Relaxed point defects in Tl10Sr12O17 (C2/m)

Each is one defect in a periodic cell, named by the atoms that it adds and removes. Nearby atoms may have rearranged, and its site needn't be the most stable one. Unless it was free, the lattice is the bulk crystal's, which may come from another functional.

Tl in place of one O atom (O50Sr36Tl31, charge -1), loosely relaxed in r2SCAN+rVV10:
117
Lattice="0 10.7502 0 -12.1431 5.3751 -0.1286 4.4977 5.3751 17.4617" pbc="T T T"
O -0.03 3.59 0.014
O -0.03 7.163 0.012
Tl -4.431 3.572 0.429
Tl -4.431 7.182 0.432
Tl -4.446 10.747 0.465
Sr -10.605 7.159 0.795
Sr -10.615 10.751 0.812
Sr -10.604 14.342 0.793
O -2.818 1.796 1.225
O -2.818 8.956 1.226
O -2.848 5.377 1.28
O -9.09 5.374 1.719
O -9.132 8.952 1.736
O -9.128 12.551 1.734
Sr -1.38 3.571 2.215
Sr -1.38 7.181 2.216
Sr -1.38 10.75 2.213
Tl -7.476 7.17 2.595
Tl -7.519 10.747 2.589
Tl -7.477 14.333 2.599
O 0.236 1.778 3.122
O 0.235 8.974 3.122
O 0.18 5.376 3.192
Tl -4.272 9.03 3.645
Tl -4.27 12.463 3.639
Tl -4.154 5.366 3.678
Sr -10.364 8.949 3.912
Sr -10.365 12.554 3.908
Sr -10.32 16.127 3.903
O -2.521 3.606 4.431
O -2.523 7.146 4.431
O -2.576 10.747 4.452
O -8.836 7.176 4.823
O -8.956 10.756 4.795
O -8.839 14.324 4.822
Sr -1.083 5.376 5.337
Sr -1.053 8.972 5.344
Sr -1.057 12.528 5.344
Tl -7.237 9.015 5.641
Tl -7.248 12.486 5.649
Tl -7.164 16.123 5.655
O 0.58 10.75 6.303
O 0.481 3.609 6.361
O 0.481 7.145 6.362
Tl -4.054 7.636 6.515
Tl -4.062 13.811 6.528
Tl -3.835 10.724 6.808
Sr -10.021 10.752 7.039
Sr -9.973 14.345 7.031
Sr -9.973 17.908 7.028
O -2.096 9.01 7.519
O -2.09 12.494 7.521
O -8.426 8.95 7.952
O -8.422 12.557 7.955
O -8.394 16.128 7.95
Tl -3.445 5.353 8.277
Sr -0.711 7.3 8.538
Sr -0.757 10.753 8.497
Sr -0.705 14.204 8.538
Sr -6.753 7.185 8.826
Sr -6.813 10.752 8.828
Sr -6.745 14.326 8.833
O 0.839 5.377 9.367
O 0.883 8.965 9.387
O 0.884 12.539 9.389
O -5.434 8.992 9.844
O -5.433 12.506 9.844
O -5.318 16.149 9.824
Sr 2.443 3.586 10.29
Sr 2.443 7.17 10.288
Sr 2.465 10.752 10.285
Tl -3.806 10.742 10.509
Tl -3.656 14.058 10.645
Tl -3.685 7.404 10.658
O -8.148 10.752 11.031
O -8.101 14.344 11.009
O -8.105 17.911 11.01
Tl -0.43 5.377 11.618
Tl -0.367 8.978 11.668
Tl -0.368 12.525 11.673
Sr -6.568 8.96 12.012
Sr -6.565 12.541 12.013
Sr -6.51 16.126 11.991
O 1.195 7.189 12.465
O 1.218 10.748 12.472
O 1.193 14.315 12.466
O -5.06 10.748 12.915
O -5.111 14.333 13.005
O -5.106 17.921 13.001
Sr 2.669 5.376 13.407
Sr 2.705 8.965 13.417
Sr 2.703 12.537 13.416
Tl -3.481 8.96 13.803
Tl -3.481 12.546 13.79
Tl -3.509 16.12 13.802
O -7.912 12.536 14.203
O -7.905 16.127 14.209
O -7.912 19.714 14.204
Tl -0.184 7.158 14.742
Tl -0.185 14.344 14.749
Tl -0.179 10.753 14.763
Sr -6.318 10.75 15.118
Sr -6.33 14.338 15.148
Sr -6.328 17.912 15.147
O 1.426 8.963 15.579
O 1.427 12.541 15.581
O 1.418 16.128 15.569
O -4.851 12.536 16.078
O -4.852 16.124 16.111
O -4.849 19.714 16.078
Sr 2.901 7.162 16.535
Sr 2.902 14.342 16.535
Sr 2.894 10.752 16.558
Tl -3.244 10.755 16.949
Tl -3.253 14.326 16.961
Tl -3.252 17.92 16.963
O 4.477 16.126 17.451

Tl in place of one O atom (O50Sr36Tl31, charge -3), relaxed in r2SCAN+rVV10:
117
Lattice="0 10.7502 0 -12.1431 5.3751 -0.1286 4.4977 5.3751 17.4617" pbc="T T T"
O 0.001 3.587 0
Tl -4.43 3.577 0.452
Tl -4.44 7.17 0.456
Tl -4.453 10.751 0.481
Sr -10.58 7.159 0.802
Sr -10.583 10.749 0.812
Sr -10.578 14.34 0.798
O -2.788 1.793 1.202
O -2.808 5.374 1.239
O -2.788 8.965 1.192
O -9.088 5.373 1.733
O -9.119 8.948 1.746
O -9.116 12.55 1.742
Sr -1.351 3.572 2.183
Sr -1.354 7.182 2.177
Sr -1.369 10.75 2.205
Tl -7.462 7.166 2.639
Tl -7.461 14.335 2.641
Tl -7.484 10.739 2.652
O 0.246 1.773 3.116
O 0.245 8.977 3.113
O 0.209 5.374 3.156
Tl -4.147 5.38 3.644
Tl -4.257 8.994 3.642
Tl -4.243 12.501 3.635
Sr -10.361 8.948 3.92
Sr -10.363 12.553 3.916
Sr -10.322 16.124 3.921
O -2.491 3.599 4.339
O -2.483 7.147 4.329
O -2.557 10.754 4.407
O -8.857 7.178 4.845
O -8.995 10.755 4.824
O -8.858 14.316 4.845
Sr -1.117 5.375 5.307
Sr -1.089 8.964 5.338
Sr -1.082 12.535 5.341
Tl -7.213 8.998 5.666
Tl -7.223 12.494 5.665
Tl -7.129 16.124 5.669
O 0.556 10.747 6.301
O 0.46 3.601 6.35
O 0.457 7.148 6.352
Tl -4.13 7.621 6.551
Tl -4.111 13.855 6.566
Tl -3.86 10.734 6.773
Sr -10.051 10.749 7.044
Sr -9.992 14.34 7.033
Sr -9.988 17.905 7.035
O -2.115 9.018 7.528
O -2.107 12.484 7.53
O -8.474 8.956 7.973
O -8.476 12.541 7.971
O -8.438 16.123 7.956
Tl -3.431 5.377 8.294
Sr -0.74 7.292 8.535
Sr -0.773 10.749 8.508
Sr -0.737 14.21 8.534
Sr -6.777 7.167 8.846
Sr -6.84 10.749 8.817
Sr -6.78 14.331 8.841
O 0.81 5.376 9.383
O 0.865 8.957 9.386
O 0.866 12.544 9.385
O -5.462 9.004 9.838
O -5.468 12.499 9.835
O -5.451 16.12 9.846
Sr 2.425 3.584 10.293
Sr 2.42 7.17 10.294
Sr 2.441 10.75 10.287
Tl -3.814 10.76 10.509
Tl -3.663 7.441 10.566
Tl -3.668 14.071 10.573
O -8.154 10.751 11.037
O -8.14 14.327 11.04
O -8.137 17.923 11.039
Tl -0.441 5.374 11.64
Tl -0.4 8.98 11.734
Tl -0.385 12.526 11.714
Sr -6.561 8.953 12.003
Sr -6.563 12.548 12.003
Sr -6.524 16.123 11.99
O 1.198 7.17 12.472
O 1.251 10.757 12.478
O 1.202 14.33 12.472
O -5.061 10.75 12.917
O -5.115 14.338 13.015
O -5.109 17.91 13.01
Sr 2.685 5.377 13.4
Sr 2.701 8.962 13.416
Sr 2.707 12.541 13.414
Tl -3.466 8.946 13.743
Tl -3.462 12.561 13.746
Tl -3.501 16.122 13.778
O -7.887 12.533 14.202
O -7.89 16.125 14.215
O -7.882 19.718 14.2
Tl -0.175 7.167 14.773
Tl -0.186 10.753 14.814
Tl -0.163 14.345 14.763
Sr -6.292 10.75 15.122
Sr -6.313 14.334 15.158
Sr -6.31 17.913 15.155
O 1.457 16.125 15.547
O 1.461 8.954 15.576
O 1.463 12.556 15.567
O -4.826 8.962 16.083
O -4.833 12.532 16.092
O -4.825 16.123 16.108
Sr 2.921 7.158 16.521
Sr 2.913 10.754 16.532
Sr 2.924 14.344 16.518
Tl -3.226 10.751 16.961
Tl -3.223 14.322 16.981
Tl -3.226 17.921 16.986
O -7.637 10.751 17.319
O -7.641 17.914 17.33

Tl in place of one O atom (O50Sr36Tl31, charge +2, atomic moments summing to 0.5 μB), relaxed in r2SCAN+rVV10:
117
Lattice="0 10.7502 0 -12.1431 5.3751 -0.1286 4.4977 5.3751 17.4617" pbc="T T T"
O -12.133 8.961 -0.129
O -12.133 12.536 -0.129
Tl -4.408 3.595 0.386
Tl -4.408 7.153 0.386
Tl -4.415 10.749 0.363
Sr -10.542 7.169 0.765
Sr -10.558 10.749 0.772
Sr -10.543 14.328 0.765
O -2.806 5.374 1.288
O -2.809 8.959 1.284
O -2.808 12.54 1.285
O -9.035 5.373 1.702
O -9.057 8.967 1.724
O -9.056 12.532 1.725
Sr -1.324 3.576 2.204
Sr -1.326 7.173 2.203
Sr -1.299 10.749 2.189
Tl -7.428 7.173 2.57
Tl -7.443 10.75 2.57
Tl -7.427 14.325 2.57
O 0.299 1.795 3.107
O 0.298 8.954 3.107
O 0.232 5.375 3.188
Tl -4.163 8.997 3.462
Tl -4.157 12.501 3.46
Tl -4.163 5.376 3.578
Sr -10.286 8.954 3.891
Sr -10.287 12.545 3.891
Sr -10.263 16.124 3.879
O -2.551 10.75 4.405
O -2.553 3.575 4.485
O -2.554 7.172 4.483
O -8.784 7.169 4.836
O -8.829 10.751 4.842
O -8.783 14.33 4.835
Sr -1.019 5.374 5.29
Sr -0.985 8.976 5.297
Sr -0.983 12.522 5.296
Tl -7.227 8.974 5.658
Tl -7.227 12.524 5.659
Tl -7.195 16.123 5.683
O 0.481 3.609 6.345
O 0.48 7.14 6.346
O 0.573 10.749 6.288
Tl -3.947 7.665 6.536
Tl -3.94 13.833 6.537
Tl -3.782 10.748 6.663
Sr -10.02 10.749 7.041
Sr -9.981 14.344 7.019
Sr -9.98 17.904 7.02
O -2.143 8.989 7.446
O -2.14 12.511 7.445
O -8.42 16.124 7.943
O -8.441 8.967 7.95
O -8.441 12.531 7.95
Tl -3.518 5.374 8.461
Sr -0.693 7.301 8.525
Sr -0.781 10.749 8.464
Sr -0.691 14.198 8.526
Sr -6.833 7.21 8.837
Sr -6.816 10.748 8.84
Sr -6.833 14.287 8.839
O 0.761 5.374 9.343
O 0.842 8.96 9.349
O 0.843 12.537 9.35
O -5.381 16.124 9.692
O -5.416 8.975 9.881
O -5.415 12.522 9.88
Sr 2.409 3.587 10.298
Sr 2.409 7.162 10.297
Sr 2.412 10.749 10.278
Tl -3.822 10.75 10.531
Tl -3.754 7.446 10.785
Tl -3.751 14.053 10.786
O -8.171 10.749 11.013
O -8.136 14.334 10.998
O -8.136 17.914 10.997
Tl -0.431 5.376 11.641
Tl -0.405 8.977 11.678
Tl -0.405 12.524 11.678
Sr -6.555 16.123 11.945
Sr -6.618 8.978 12.019
Sr -6.617 12.52 12.019
O 1.161 7.175 12.473
O 1.173 10.749 12.473
O 1.161 14.323 12.472
O -5.063 10.748 12.915
O -5.067 14.318 12.874
O -5.065 17.93 12.872
Sr 2.647 5.374 13.431
Sr 2.683 8.963 13.417
Sr 2.683 12.535 13.416
Tl -3.466 9.008 13.838
Tl -3.466 12.487 13.835
Tl -3.455 16.122 13.79
O -7.918 12.539 14.208
O -7.876 16.124 14.161
O -7.918 19.709 14.208
Tl -0.187 7.176 14.751
Tl -0.177 10.749 14.766
Tl -0.187 14.321 14.751
Sr -6.322 10.749 15.127
Sr -6.307 14.336 15.104
Sr -6.306 17.912 15.104
O 1.434 8.963 15.597
O 1.435 12.535 15.597
O 1.416 16.124 15.612
O -4.809 8.954 16.027
O -4.808 12.543 16.027
O -4.818 16.123 16.044
Sr 2.926 7.169 16.546
Sr 2.936 10.749 16.545
Sr 2.926 14.33 16.546
Tl -3.212 14.336 16.933
Tl -3.211 17.907 16.931
Tl -3.208 10.748 16.951
O -7.633 10.749 17.328

Tl in place of one O atom (O50Sr36Tl31, charge -2, atomic moments summing to 0.5 μB), relaxed in r2SCAN+rVV10:
117
Lattice="0 10.7502 0 -12.1431 5.3751 -0.1286 4.4977 5.3751 17.4617" pbc="T T T"
O -0.017 3.588 0.006
O -0.015 7.162 0.005
Tl -4.433 3.57 0.439
Tl -4.436 7.179 0.441
Tl -4.455 10.75 0.477
Sr -10.595 7.16 0.798
Sr -10.604 10.749 0.814
Sr -10.594 14.341 0.795
O -2.805 1.793 1.212
O -2.806 8.96 1.207
O -2.832 5.375 1.261
O -9.092 5.373 1.725
O -9.129 8.95 1.739
O -9.126 12.55 1.736
Sr -1.368 3.57 2.198
Sr -1.371 7.181 2.195
Sr -1.377 10.75 2.209
Tl -7.472 7.169 2.617
Tl -7.51 10.743 2.621
Tl -7.474 14.332 2.618
O 0.238 1.775 3.12
O 0.236 8.974 3.118
O 0.192 5.375 3.176
Tl -4.268 9.017 3.65
Tl -4.259 12.478 3.645
Tl -4.153 5.371 3.652
Sr -10.364 8.947 3.913
Sr -10.364 12.555 3.911
Sr -10.324 16.124 3.912
O -2.507 3.603 4.381
O -2.504 7.142 4.379
O -2.567 10.751 4.428
O -8.846 7.177 4.833
O -8.978 10.753 4.81
O -8.848 14.32 4.833
Sr -1.104 5.373 5.328
Sr -1.075 8.969 5.341
Sr -1.073 12.529 5.343
Tl -7.23 9.009 5.656
Tl -7.236 12.491 5.658
Tl -7.148 16.123 5.663
O 0.569 10.749 6.302
O 0.473 3.603 6.352
O 0.47 7.147 6.354
Tl -4.091 7.622 6.525
Tl -4.082 13.837 6.548
Tl -3.84 10.727 6.805
Sr -10.038 10.751 7.044
Sr -9.982 14.342 7.031
Sr -9.979 17.907 7.032
O -2.103 9.016 7.526
O -2.097 12.488 7.529
O -8.415 16.125 7.947
O -8.448 8.954 7.96
O -8.448 12.549 7.96
Tl -3.433 5.367 8.3
Sr -0.729 7.291 8.536
Sr -0.761 10.751 8.505
Sr -0.722 14.212 8.535
Sr -6.76 7.175 8.835
Sr -6.823 10.753 8.821
Sr -6.757 14.333 8.837
O 0.829 5.378 9.377
O 0.876 8.958 9.385
O 0.877 12.544 9.385
O -5.447 9 9.842
O -5.447 12.504 9.84
O -5.394 16.137 9.841
Sr 2.437 3.585 10.291
Sr 2.436 7.17 10.291
Sr 2.455 10.751 10.283
Tl -3.809 10.749 10.512
Tl -3.676 7.413 10.611
Tl -3.659 14.071 10.604
O -8.146 10.751 11.033
O -8.118 14.335 11.025
O -8.12 17.919 11.024
Tl -0.436 5.376 11.628
Tl -0.378 8.98 11.696
Tl -0.372 12.526 11.692
Sr -6.56 8.956 12.01
Sr -6.56 12.546 12.009
Sr -6.515 16.125 11.99
O 1.199 7.181 12.468
O 1.238 10.751 12.475
O 1.2 14.323 12.469
O -5.059 10.75 12.921
O -5.11 14.337 13.012
O -5.106 17.913 13.01
Sr 2.68 5.377 13.402
Sr 2.706 8.963 13.416
Sr 2.707 12.539 13.415
Tl -3.47 8.954 13.771
Tl -3.467 12.556 13.765
Tl -3.499 16.121 13.793
O -7.898 12.534 14.203
O -7.897 16.126 14.215
O -7.897 19.717 14.203
Tl -0.178 7.16 14.755
Tl -0.179 10.753 14.785
Tl -0.174 14.346 14.753
Sr -6.306 10.75 15.123
Sr -6.323 14.334 15.154
Sr -6.321 17.914 15.153
O 1.444 8.958 15.576
O 1.445 12.549 15.574
O 1.439 16.126 15.556
O -4.843 12.534 16.086
O -4.842 16.124 16.111
O -4.839 19.714 16.082
Sr 2.911 7.16 16.526
Sr 2.902 10.753 16.545
Sr 2.914 14.342 16.525
Tl -3.236 10.754 16.954
Tl -3.241 14.324 16.97
Tl -3.242 17.921 16.973
O 4.489 5.376 17.451

Tl in place of one Sr atom (O51Sr35Tl31, charge +1), relaxed in r2SCAN+rVV10:
117
Lattice="0 10.7502 0 -12.1431 5.3751 -0.1286 4.4977 5.3751 17.4617" pbc="T T T"
O -12.137 16.123 -0.116
O 0.001 3.594 0.038
O 0.003 7.154 0.037
Tl -4.421 3.596 0.416
Tl -4.421 7.154 0.414
Tl -4.424 10.749 0.394
Sr -10.555 7.168 0.783
Sr -10.556 10.747 0.769
Sr -10.555 14.329 0.784
O -2.807 5.374 1.307
O -2.821 8.952 1.323
O -2.821 12.547 1.324
O -9.052 5.374 1.73
O -9.071 8.981 1.742
O -9.071 12.517 1.742
Sr -1.326 3.586 2.244
Sr -1.326 7.163 2.243
Sr -1.306 10.75 2.212
Tl -7.453 7.164 2.589
Tl -7.457 10.748 2.591
Tl -7.453 14.331 2.587
O 0.281 1.796 3.127
O 0.28 8.951 3.126
O 0.22 5.375 3.27
Tl -4.11 5.377 3.625
Tl -4.158 8.977 3.554
Tl -4.157 12.53 3.554
Sr -10.294 8.946 3.921
Sr -10.294 12.551 3.921
Sr -10.304 16.122 3.908
O -2.58 10.751 4.405
O -2.453 3.715 4.511
O -2.453 7.034 4.511
O -8.812 7.167 4.861
O -8.801 10.748 4.851
O -8.811 14.329 4.861
Tl -0.919 5.373 5.337
Sr -1.041 8.949 5.321
Sr -1.042 12.55 5.321
Tl -7.22 8.953 5.701
Tl -7.22 12.539 5.7
Tl -7.224 16.122 5.697
O 0.502 3.631 6.265
O 0.5 7.115 6.265
O 0.524 10.75 6.298
Tl -3.777 7.163 6.735
Tl -3.775 14.335 6.735
Tl -3.803 10.746 6.836
Sr -10.023 10.749 7.051
Sr -10.03 14.344 7.05
Sr -10.028 17.904 7.053
O -2.081 5.375 7.264
O -2.187 8.951 7.467
O -2.188 12.546 7.467
O -8.472 8.955 7.937
O -8.472 12.544 7.936
O -8.48 16.124 7.937
Sr -0.812 7.165 8.476
Sr -0.815 10.749 8.483
Sr -0.812 14.334 8.472
Sr -6.849 7.165 8.842
Sr -6.848 14.333 8.843
Sr -6.853 10.75 8.853
O 0.79 5.374 9.361
O 0.799 8.943 9.351
O 0.796 12.555 9.351
O -5.469 8.956 9.844
O -5.468 12.544 9.843
O -5.461 16.126 9.832
Sr 2.373 3.585 10.288
Sr 2.373 7.162 10.29
Sr 2.371 10.751 10.282
Tl -3.866 7.179 10.505
Tl -3.859 10.752 10.521
Tl -3.87 14.326 10.506
O -8.186 10.748 11.028
O -8.19 14.334 11.017
O -8.189 17.916 11.018
Tl -0.433 5.375 11.649
Tl -0.438 8.955 11.644
Tl -0.438 12.545 11.644
Sr -6.609 8.955 12.002
Sr -6.61 12.543 12
Sr -6.61 16.124 11.991
O 1.149 7.165 12.488
O 1.146 10.749 12.478
O 1.149 14.334 12.488
O -5.089 10.749 12.901
O -5.083 14.335 12.893
O -5.082 17.91 12.892
Sr 2.657 5.375 13.438
Sr 2.655 8.96 13.428
Sr 2.657 12.539 13.429
Tl -3.491 8.954 13.738
Tl -3.491 12.537 13.738
Tl -3.488 16.12 13.728
O -7.925 12.546 14.219
O -7.922 16.123 14.214
O -7.925 19.704 14.22
Tl -0.194 10.748 14.748
Tl -0.196 7.17 14.753
Tl -0.195 14.328 14.752
Sr -6.323 10.749 15.121
Sr -6.321 14.332 15.118
Sr -6.322 17.914 15.116
O 1.417 8.956 15.623
O 1.416 12.541 15.623
O 1.419 16.124 15.641
O -4.826 8.952 16.049
O -4.825 12.544 16.049
O -4.842 16.124 16.07
Sr 2.927 7.171 16.563
Sr 2.92 10.75 16.558
Sr 2.927 14.326 16.562
Tl -3.221 10.745 16.908
Tl -3.228 14.334 16.912
Tl -3.226 17.909 16.912

Tl in place of one Sr atom (O51Sr35Tl31, charge -1), loosely relaxed in r2SCAN+rVV10:
117
Lattice="0 10.7502 0 -12.1431 5.3751 -0.1286 4.4977 5.3751 17.4617" pbc="T T T"
O 0 3.585 -0.001
O -0.007 10.751 0.011
Tl -4.41 3.583 0.396
Tl -4.415 7.168 0.396
Tl -4.415 10.751 0.399
Sr -10.563 7.169 0.781
Sr -10.566 10.75 0.783
Sr -10.566 14.329 0.783
O -2.822 5.376 1.262
O -2.823 8.958 1.271
O -2.821 12.54 1.273
O -9.063 5.374 1.717
O -9.076 8.961 1.738
O -9.075 12.539 1.737
Sr -1.342 3.585 2.22
Sr -1.339 7.167 2.22
Sr -1.339 10.748 2.224
Tl -7.461 7.173 2.594
Tl -7.467 10.75 2.601
Tl -7.462 14.327 2.595
O 0.264 1.795 3.104
O 0.265 5.374 3.116
O 0.264 8.954 3.107
Tl -4.153 5.377 3.581
Tl -4.156 8.958 3.601
Tl -4.156 12.548 3.603
Sr -10.332 8.957 3.928
Sr -10.331 12.543 3.927
Sr -10.311 16.124 3.906
O -2.567 3.594 4.409
O -2.567 7.158 4.408
O -2.577 10.751 4.425
O -8.815 7.178 4.84
O -8.826 10.751 4.845
O -8.813 14.321 4.842
Sr -1.058 5.375 5.348
Sr -1.06 8.975 5.357
Sr -1.06 12.525 5.355
Tl -7.242 8.961 5.704
Tl -7.24 12.539 5.706
Tl -7.242 16.125 5.692
O 0.568 10.75 6.208
O 0.518 3.578 6.308
O 0.518 7.17 6.307
Tl -3.848 7.121 6.814
Tl -3.849 14.379 6.81
Tl -3.807 10.749 6.875
Sr -10.041 10.749 7.054
Sr -10.069 14.344 7.056
Sr -10.068 17.904 7.057
O -2.318 8.83 7.406
O -2.319 12.671 7.405
O -2.191 5.375 7.503
O -8.442 8.966 7.946
O -8.442 12.535 7.945
O -8.469 16.125 7.951
Sr -0.819 7.202 8.493
Sr -0.82 14.298 8.495
Tl -0.906 10.75 8.574
Sr -6.848 7.159 8.844
Sr -6.807 10.75 8.842
Sr -6.847 14.341 8.846
O 0.819 5.374 9.388
O 0.933 8.836 9.421
O 0.934 12.665 9.425
O -5.448 8.938 9.83
O -5.448 12.563 9.83
O -5.446 16.127 9.834
Sr 2.427 3.615 10.311
Sr 2.424 7.137 10.31
Sr 2.354 10.748 10.271
Tl -3.836 7.17 10.481
Tl -3.821 10.751 10.532
Tl -3.838 14.333 10.481
O -8.109 10.751 11.047
O -8.152 14.336 11.035
O -8.152 17.912 11.034
Tl -0.394 5.374 11.618
Tl -0.406 8.958 11.58
Tl -0.41 12.541 11.581
Sr -6.566 8.958 12
Sr -6.563 12.542 11.999
Sr -6.591 16.123 11.988
O 1.189 7.141 12.505
O 1.158 10.75 12.475
O 1.188 14.356 12.505
O -5.065 14.338 12.912
O -5.066 17.909 12.912
O -5.09 10.749 12.969
Sr 2.697 5.373 13.433
Sr 2.671 8.957 13.403
Sr 2.673 12.543 13.404
Tl -3.475 12.537 13.749
Tl -3.475 16.121 13.735
Tl -3.476 8.957 13.751
O -7.903 12.55 14.215
O -7.91 16.125 14.206
O -7.903 19.699 14.216
Tl -0.175 7.165 14.718
Tl -0.187 10.749 14.721
Tl -0.177 14.333 14.717
Sr -6.319 10.749 15.141
Sr -6.31 14.335 15.121
Sr -6.31 17.913 15.122
O 1.426 8.96 15.592
O 1.426 12.541 15.593
O 1.432 16.124 15.605
O -4.824 8.955 16.059
O -4.824 12.544 16.056
O -4.822 16.124 16.057
Sr 2.92 7.171 16.544
Sr 2.92 10.75 16.538
Sr 2.922 14.33 16.545
Tl -3.233 10.749 16.938
Tl -3.236 14.332 16.934
Tl -3.235 17.913 16.933
O 4.498 12.538 17.46
